Relaxed structures from a DFT study of the reaction AsH3(g) → AsH2* + H* (dissociative adsorption) at the two atoms of one dimer (bare As and bare As) on clean GaAs(001)-c(4×4)β

They can include metastable forms and reference structures, such as a clean host or a free molecule. Learned potentials proposed many of the starting structures, and made any amorphous part.

A slab (As39Ga24H15), relaxed in r2SCAN+rVV10 with the first 28 atoms held:
78
Lattice="11.2954 0 0 0 11.2954 0 0 0 27.5" pbc="T T F"
H 0.589 0.589 6
H 6.237 0.589 6
H 2.235 2.235 6
H 7.882 2.235 6
H 5.058 5.058 6
H 10.706 5.058 6
H 0.589 6.237 6
H 6.237 6.237 6
H 2.235 7.882 6
H 7.882 7.882 6
H 5.058 10.706 6
H 10.706 10.706 6
As 1.412 1.412 6.994
As 7.06 1.412 6.994
As 4.236 4.236 6.994
As 9.883 4.236 6.994
As 1.412 7.06 6.994
As 7.06 7.06 6.994
As 4.236 9.883 6.994
As 9.883 9.883 6.994
Ga 2.824 0 8.406
Ga 8.472 0 8.406
Ga 0 2.824 8.406
Ga 5.648 2.824 8.406
Ga 2.824 5.648 8.406
Ga 8.472 5.648 8.406
Ga 0 8.472 8.406
Ga 5.648 8.472 8.406
As 9.88 1.427 9.819
As 4.219 1.473 9.82
As 1.474 4.218 9.82
As 7.089 4.203 9.812
As 4.202 7.091 9.814
As 9.894 7.11 9.817
As 1.428 9.879 9.819
As 7.109 9.894 9.817
Ga 0.045 0.042 11.249
Ga 5.683 0.06 11.183
Ga 8.543 2.873 11.247
Ga 5.611 5.612 11.177
Ga 0.062 5.685 11.181
Ga 8.624 8.624 11.249
Ga 2.893 2.892 11.314
Ga 2.875 8.548 11.252
As 7.103 7.106 12.394
As 10.011 4.238 12.59
As 4.235 10.018 12.599
As 1.457 1.455 12.662
As 7.103 1.456 12.652
As 1.459 7.103 12.653
As 4.271 4.27 12.801
As 9.986 9.984 12.805
Ga 8.515 5.711 13.742
Ga 5.705 8.513 13.745
Ga 2.861 0.071 14.136
Ga 0.058 2.856 14.118
Ga 8.617 0.262 14.172
Ga 5.603 2.672 14.171
Ga 2.677 5.605 14.174
Ga 0.268 8.62 14.173
As 7.179 4.412 15.283
As 9.816 7.058 15.275
As 4.41 7.177 15.29
As 7.06 9.812 15.272
As 4.199 1.389 15.721
As 10.018 1.557 15.715
As 1.376 4.189 15.698
As 1.56 10.017 15.722
As 6.216 6.215 16.725
As 8.031 8.028 16.729
As 8.917 3.496 16.797
As 10.753 5.32 16.785
As 3.498 8.914 16.807
As 5.325 10.748 16.787
H 4.029 3.802 18.144
As 3.316 5.062 18.596
H 2.198 4.266 19.243
H 4.114 5.13 19.889

A slab (As39Ga24H15), relaxed in r2SCAN+rVV10 with the first 28 atoms held:
78
Lattice="11.2954 0 0 0 11.2954 0 0 0 27.5" pbc="T T F"
H 0.589 0.589 6
H 6.237 0.589 6
H 2.235 2.235 6
H 7.882 2.235 6
H 5.058 5.058 6
H 10.706 5.058 6
H 0.589 6.237 6
H 6.237 6.237 6
H 2.235 7.882 6
H 7.882 7.882 6
H 5.058 10.706 6
H 10.706 10.706 6
As 1.412 1.412 6.994
As 7.06 1.412 6.994
As 4.236 4.236 6.994
As 9.883 4.236 6.994
As 1.412 7.06 6.994
As 7.06 7.06 6.994
As 4.236 9.883 6.994
As 9.883 9.883 6.994
Ga 2.824 0 8.406
Ga 8.472 0 8.406
Ga 0 2.824 8.406
Ga 5.648 2.824 8.406
Ga 2.824 5.648 8.406
Ga 8.472 5.648 8.406
Ga 0 8.472 8.406
Ga 5.648 8.472 8.406
As 9.88 1.427 9.82
As 4.219 1.472 9.819
As 1.474 4.218 9.819
As 7.09 4.201 9.814
As 4.201 7.09 9.815
As 9.893 7.11 9.815
As 1.428 9.88 9.82
As 7.107 9.894 9.817
Ga 5.681 0.06 11.185
Ga 5.61 5.609 11.177
Ga 0.061 5.686 11.177
Ga 8.622 8.623 11.245
Ga 0.045 0.044 11.251
Ga 2.894 2.89 11.311
Ga 8.546 2.871 11.252
Ga 2.874 8.549 11.253
As 7.102 7.106 12.392
As 10.017 4.239 12.59
As 1.456 7.103 12.65
As 4.233 10.02 12.603
As 1.46 1.457 12.664
As 7.104 1.452 12.656
As 4.272 4.264 12.801
As 9.98 9.984 12.802
Ga 8.512 5.708 13.737
Ga 5.712 8.519 13.745
Ga 2.855 0.071 14.144
Ga 0.075 2.87 14.122
Ga 8.619 0.26 14.177
Ga 5.602 2.661 14.175
Ga 2.674 5.602 14.165
Ga 0.256 8.617 14.165
As 7.178 4.402 15.277
As 9.806 7.057 15.271
As 4.409 7.168 15.269
As 7.057 9.808 15.289
As 4.199 1.381 15.734
As 10.031 1.561 15.701
As 1.39 4.201 15.712
As 1.542 10.012 15.716
As 6.2 6.196 16.719
As 8.019 8.01 16.732
As 8.925 3.493 16.787
As 10.75 5.325 16.78
As 3.474 8.892 16.788
As 5.301 10.72 16.793
As 8.065 0.52 18.768
H 8.226 10.399 19.292
H 9.307 1.006 19.493
H 7.151 0.901 19.916

A slab (As39Ga24H15), relaxed in r2SCAN+rVV10 with the first 28 atoms held:
78
Lattice="11.2954 0 0 0 11.2954 0 0 0 27.5" pbc="T T F"
H 0.589 0.589 6
H 6.237 0.589 6
H 2.235 2.235 6
H 7.882 2.235 6
H 5.058 5.058 6
H 10.706 5.058 6
H 0.589 6.237 6
H 6.237 6.237 6
H 2.235 7.882 6
H 7.882 7.882 6
H 5.058 10.706 6
H 10.706 10.706 6
As 1.412 1.412 6.994
As 7.06 1.412 6.994
As 4.236 4.236 6.994
As 9.883 4.236 6.994
As 1.412 7.06 6.994
As 7.06 7.06 6.994
As 4.236 9.883 6.994
As 9.883 9.883 6.994
Ga 2.824 0 8.406
Ga 8.472 0 8.406
Ga 0 2.824 8.406
Ga 5.648 2.824 8.406
Ga 2.824 5.648 8.406
Ga 8.472 5.648 8.406
Ga 0 8.472 8.406
Ga 5.648 8.472 8.406
As 9.879 1.427 9.817
As 4.22 1.472 9.821
As 1.474 4.219 9.816
As 7.089 4.203 9.816
As 4.201 7.091 9.813
As 9.893 7.11 9.818
As 1.428 9.879 9.821
As 7.109 9.893 9.815
Ga 0.042 0.045 11.249
Ga 5.684 0.056 11.183
Ga 5.609 5.614 11.177
Ga 0.064 5.684 11.18
Ga 8.619 8.624 11.248
Ga 2.892 2.895 11.31
Ga 8.547 2.871 11.25
Ga 2.876 8.547 11.254
As 7.098 7.109 12.398
As 10.021 4.234 12.591
As 4.241 10.012 12.604
As 1.455 1.461 12.657
As 7.105 1.451 12.651
As 1.457 7.103 12.654
As 4.268 4.274 12.801
As 9.979 9.985 12.803
Ga 8.518 5.708 13.729
Ga 5.708 8.511 13.766
Ga 2.86 0.077 14.122
Ga 0.071 2.862 14.131
Ga 8.615 0.258 14.179
Ga 5.604 2.671 14.161
Ga 2.67 5.604 14.177
Ga 0.254 8.617 14.166
As 7.177 4.406 15.262
As 9.803 7.06 15.27
As 4.408 7.174 15.312
As 7.058 9.805 15.304
As 4.195 1.393 15.709
As 10.019 1.558 15.717
As 1.383 4.199 15.723
As 1.548 10.029 15.699
As 6.217 6.18 16.734
As 8.907 3.496 16.787
As 10.739 5.325 16.781
As 8.028 8.004 16.75
As 3.47 8.934 16.8
As 5.309 10.764 16.794
As 5.544 8.235 19.576
H 4.526 7.201 20.008
H 4.869 9.344 20.357
H 6.491 7.888 20.711
